Relaxed structures from a DFT study of CH3C(CH2)CH2 adsorbed on Ru/Si-terminated CsCl-type RuSi(110)

They can include metastable forms and reference structures, such as a clean host or a free molecule. Learned potentials proposed many of the starting structures, and made any amorphous part.

A slab (C4H7Ru32Si32), relaxed in rev-vdW-DF2 with the first 32 atoms held:
75
Lattice="10.1525 0 0 -3.3842 9.5719 0 0 0 22.5" pbc="T T F"
Ru 0.846 1.196 6
Si 3.384 1.196 6
Ru 5.922 1.196 6
Si 8.46 1.196 6
Si 0 3.59 6
Ru 2.538 3.59 6
Si 5.076 3.59 6
Ru 7.614 3.59 6
Ru -0.846 5.982 6
Si 1.692 5.982 6
Ru 4.23 5.982 6
Si 6.768 5.982 6
Si -1.692 8.375 6
Ru 0.846 8.375 6
Si 3.384 8.375 6
Ru 5.922 8.375 6
Si 0 0 8.072
Ru 2.538 0 8.072
Si 5.076 0 8.072
Ru 7.614 0 8.072
Ru -0.846 2.393 8.072
Si 1.692 2.393 8.072
Ru 4.23 2.393 8.072
Si 6.768 2.393 8.072
Si -1.692 4.786 8.072
Ru 0.846 4.786 8.072
Si 3.384 4.786 8.072
Ru 5.922 4.786 8.072
Ru -2.538 7.179 8.072
Si 0 7.179 8.072
Ru 2.538 7.179 8.072
Si 5.076 7.179 8.072
Ru 0.818 1.218 10.114
Ru 5.952 1.175 10.116
Ru 2.534 3.588 10.087
Ru 7.645 3.568 10.115
Ru -0.849 5.98 10.088
Ru 4.23 5.987 10.087
Ru 0.848 8.379 10.088
Ru 5.892 8.395 10.114
Si 3.384 1.198 10.176
Si 8.461 1.196 10.248
Si 0.012 3.604 10.201
Si 5.066 3.596 10.184
Si 1.692 5.983 10.167
Si 6.767 5.982 10.176
Si -1.682 8.368 10.181
Si 3.375 8.36 10.201
Ru 2.554 0.01 12.123
Ru 4.213 2.384 12.122
Ru 0.86 4.811 12.123
Ru 5.925 4.805 12.122
Ru 2.519 7.157 12.123
Ru 7.61 7.16 12.123
Si -3.332 9.535 12.147
Si 6.719 2.428 12.174
Ru -0.84 2.393 12.252
Si 1.69 2.402 12.275
Si -1.685 4.786 12.259
Si 3.399 4.775 12.28
Si -0.015 7.189 12.283
Si 5.067 7.177 12.275
Si 1.694 9.564 12.258
Ru 4.231 9.566 12.253
C 7.545 0.298 14.491
C 9.003 2.346 14.489
C 8.818 0.934 14.648
H 6.673 0.934 14.678
H 8.118 2.962 14.68
H -0.236 2.754 14.933
H 4.073 8.873 14.934
H 0.787 0.524 14.958
H 6.517 8.636 14.96
C 9.949 0.13 15.227
H 9.847 0.205 16.325

A slab (C4H7Ru32Si32), relaxed in rev-vdW-DF2 with the first 32 atoms held:
75
Lattice="10.1525 0 0 -3.3842 9.5719 0 0 0 22.5" pbc="T T F"
Ru 0.846 1.196 6
Si 3.384 1.196 6
Ru 5.922 1.196 6
Si 8.46 1.196 6
Si 0 3.59 6
Ru 2.538 3.59 6
Si 5.076 3.59 6
Ru 7.614 3.59 6
Ru -0.846 5.982 6
Si 1.692 5.982 6
Ru 4.23 5.982 6
Si 6.768 5.982 6
Si -1.692 8.375 6
Ru 0.846 8.375 6
Si 3.384 8.375 6
Ru 5.922 8.375 6
Si 0 0 8.072
Ru 2.538 0 8.072
Si 5.076 0 8.072
Ru 7.614 0 8.072
Ru -0.846 2.393 8.072
Si 1.692 2.393 8.072
Ru 4.23 2.393 8.072
Si 6.768 2.393 8.072
Si -1.692 4.786 8.072
Ru 0.846 4.786 8.072
Si 3.384 4.786 8.072
Ru 5.922 4.786 8.072
Ru -2.538 7.179 8.072
Si 0 7.179 8.072
Ru 2.538 7.179 8.072
Si 5.076 7.179 8.072
Ru 0.846 1.192 10.087
Ru 5.925 1.199 10.088
Ru 2.543 3.591 10.087
Ru 7.584 3.611 10.116
Ru -0.876 6.004 10.115
Ru 4.259 5.96 10.114
Ru 0.844 8.372 10.088
Ru 5.952 8.356 10.114
Si 3.385 1.196 10.167
Si 8.462 1.196 10.176
Si 0.01 3.583 10.184
Si 5.064 3.575 10.201
Si 1.692 5.981 10.176
Si 6.768 5.983 10.248
Si -1.683 8.391 10.201
Si 3.374 8.383 10.181
Ru 2.556 0.021 12.123
Ru 7.619 0.018 12.123
Ru 4.216 2.367 12.123
Ru 9.304 2.374 12.121
Ru 0.863 4.795 12.122
Ru 2.522 7.168 12.123
Si 5.024 7.215 12.148
Si -1.643 4.751 12.174
Si 0.009 0.001 12.275
Si 1.677 2.404 12.28
Si 6.761 2.392 12.258
Si 3.386 4.777 12.275
Ru 5.916 4.784 12.253
Ru -2.54 7.184 12.252
Si -0.002 7.186 12.26
Si 1.707 9.561 12.283
C 6.229 4.811 14.492
C 7.664 6.876 14.488
C 6.397 6.224 14.648
H 7.122 4.204 14.676
H -1.61 6.25 14.681
H 5.321 4.391 14.934
H -2.414 7.872 14.933
H 4.271 6.609 14.964
H 5.293 8.082 14.956
C 5.259 7.016 15.228
H 5.366 6.949 16.326

A slab (C4H7Ru32Si32), relaxed in rev-vdW-DF2 with the first 32 atoms held:
75
Lattice="10.1525 0 0 -3.3842 9.5719 0 0 0 22.5" pbc="T T F"
Ru 0.846 1.196 6
Si 3.384 1.196 6
Ru 5.922 1.196 6
Si 8.46 1.196 6
Si 0 3.59 6
Ru 2.538 3.59 6
Si 5.076 3.59 6
Ru 7.614 3.59 6
Ru -0.846 5.982 6
Si 1.692 5.982 6
Ru 4.23 5.982 6
Si 6.768 5.982 6
Si -1.692 8.375 6
Ru 0.846 8.375 6
Si 3.384 8.375 6
Ru 5.922 8.375 6
Si 0 0 8.072
Ru 2.538 0 8.072
Si 5.076 0 8.072
Ru 7.614 0 8.072
Ru -0.846 2.393 8.072
Si 1.692 2.393 8.072
Ru 4.23 2.393 8.072
Si 6.768 2.393 8.072
Si -1.692 4.786 8.072
Ru 0.846 4.786 8.072
Si 3.384 4.786 8.072
Ru 5.922 4.786 8.072
Ru -2.538 7.179 8.072
Si 0 7.179 8.072
Ru 2.538 7.179 8.072
Si 5.076 7.179 8.072
Ru 0.87 1.183 10.1
Ru 5.928 1.196 10.085
Ru 2.55 3.586 10.077
Ru 7.616 3.596 10.079
Ru -0.847 6.002 10.128
Ru 4.233 5.986 10.093
Ru 0.811 8.409 10.124
Ru 5.941 8.362 10.107
Si 3.394 1.218 10.198
Si 8.446 1.192 10.177
Si -0.002 3.583 10.162
Si 5.087 3.6 10.164
Si 1.699 5.975 10.179
Si 6.772 5.992 10.202
Si -1.676 8.389 10.215
Si 3.38 8.369 10.178
Ru 4.275 2.437 12.117
Ru 9.298 2.383 12.109
Ru 0.853 4.725 12.111
Ru 5.935 4.779 12.122
Ru 2.508 7.178 12.123
Ru 4.205 9.554 12.128
Si 5.057 0.006 12.195
Si 10.103 0.024 12.175
Si 1.693 2.394 12.244
Si 8.444 4.739 12.209
Ru -2.548 7.245 12.184
Ru 2.513 0.071 12.254
Si 6.781 2.378 12.29
Si 3.38 4.803 12.277
Si 5.046 7.147 12.3
Si -0.004 7.043 12.387
C -0.934 7.343 14.144
H -2.07 7.285 14.19
C 2.015 0.24 14.484
C -0.475 8.732 14.46
H 0.943 0.06 14.596
H -0.586 6.558 14.834
H 1.614 8.165 14.754
H 2.365 1.184 14.909
H 4.617 0.282 15.206
C 0.843 8.826 15.183
H 0.673 8.497 16.224

A slab (C4H7Ru32Si32), relaxed in rev-vdW-DF2 with the first 32 atoms held:
75
Lattice="10.1525 0 0 -3.3842 9.5719 0 0 0 22.5" pbc="T T F"
Ru 0.846 1.196 6
Si 3.384 1.196 6
Ru 5.922 1.196 6
Si 8.46 1.196 6
Si 0 3.59 6
Ru 2.538 3.59 6
Si 5.076 3.59 6
Ru 7.614 3.59 6
Ru -0.846 5.982 6
Si 1.692 5.982 6
Ru 4.23 5.982 6
Si 6.768 5.982 6
Si -1.692 8.375 6
Ru 0.846 8.375 6
Si 3.384 8.375 6
Ru 5.922 8.375 6
Si 0 0 8.072
Ru 2.538 0 8.072
Si 5.076 0 8.072
Ru 7.614 0 8.072
Ru -0.846 2.393 8.072
Si 1.692 2.393 8.072
Ru 4.23 2.393 8.072
Si 6.768 2.393 8.072
Si -1.692 4.786 8.072
Ru 0.846 4.786 8.072
Si 3.384 4.786 8.072
Ru 5.922 4.786 8.072
Ru -2.538 7.179 8.072
Si 0 7.179 8.072
Ru 2.538 7.179 8.072
Si 5.076 7.179 8.072
Ru 0.862 1.208 10.052
Ru 5.96 1.167 10.117
Ru 2.537 3.601 10.081
Ru 7.61 3.584 10.088
Ru -0.848 5.987 10.081
Ru 4.233 5.974 10.095
Ru 0.85 8.375 10.09
Ru 5.873 8.379 10.082
Si 3.376 1.2 10.171
Si 8.494 1.175 10.235
Si 0.005 3.588 10.169
Si 5.068 3.599 10.182
Si 1.695 5.977 10.174
Si 6.77 5.981 10.178
Si -1.713 8.396 10.194
Si 3.38 8.372 10.206
Ru 2.543 0.012 12.128
Ru -0.806 2.407 12.123
Ru 4.215 2.39 12.109
Ru 0.836 4.791 12.12
Ru 5.929 4.785 12.136
Ru 2.535 7.155 12.124
Ru 7.597 7.2 12.116
Si 6.743 2.411 12.178
Si 0 7.176 12.241
Si 5.103 7.208 12.182
Si 1.68 9.57 12.247
Ru 7.619 0.022 12.281
Si 1.676 2.367 12.287
Si -1.69 4.801 12.289
Si 3.371 4.764 12.278
Si 0.072 0.021 12.795
C 7.413 0.546 14.543
H 7.689 1.599 14.644
C 5.022 9.153 14.73
C 6.471 9.521 14.708
H 6.392 0.303 14.843
H 5.339 7.004 14.938
H -0.115 0.952 15.126
H 3.63 7.521 15.097
H -3.047 8.786 15.221
C 4.674 7.806 15.296
H 4.819 7.871 16.391
